Relaxed crystal structures

Li2YbPb (Fm-3m), relaxed in r2SCAN:
{"group": "Fm-3m", "cell": {"a": 6.945}, "sites": [["Pb", "4a", 0, 0, 0], ["Yb", "4b", 0.5, 0.5, 0.5], ["Li", "8c", 0.25, 0.25, 0.25]]}

Yb7Pb3O2 (I4/mmm), relaxed in r2SCAN:
{"group": "I4/mmm", "cell": {"a": 4.698, "c": 26.461}, "sites": [["Pb", "2b", 0, 0, 0.5], ["Pb", "4e", 0, 0, 0.3218], ["O", "4e", 0, 0, 0.0887], ["Yb", "2a", 0, 0, 0], ["Yb", "8g", 0, 0.5, 0.0953], ["Yb", "4e", 0, 0, 0.2016]]}

Yb7Pb3H2 (I4/mmm), relaxed in r2SCAN:
{"group": "I4/mmm", "cell": {"a": 4.717, "c": 27.069}, "sites": [["Pb", "2b", 0, 0, 0.5], ["Pb", "4e", 0, 0, 0.3232], ["H", "4e", 0, 0, 0.085], ["Yb", "2a", 0, 0, 0], ["Yb", "8g", 0, 0.5, 0.0955], ["Yb", "4e", 0, 0, 0.2049]]}

LiYb2Pb (Fm-3m), relaxed in r2SCAN:
{"group": "Fm-3m", "cell": {"a": 7.571}, "sites": [["Pb", "4a", 0, 0, 0], ["Li", "4b", 0.5, 0.5, 0.5], ["Yb", "8c", 0.25, 0.25, 0.25]]}

Yb2ZnPb (Fm-3m), no spin, relaxed in r2SCAN:
{"group": "Fm-3m", "cell": {"a": 7.436}, "sites": [["Pb", "4a", 0, 0, 0], ["Zn", "4b", 0.5, 0.5, 0.5], ["Yb", "8c", 0.25, 0.25, 0.25]]}
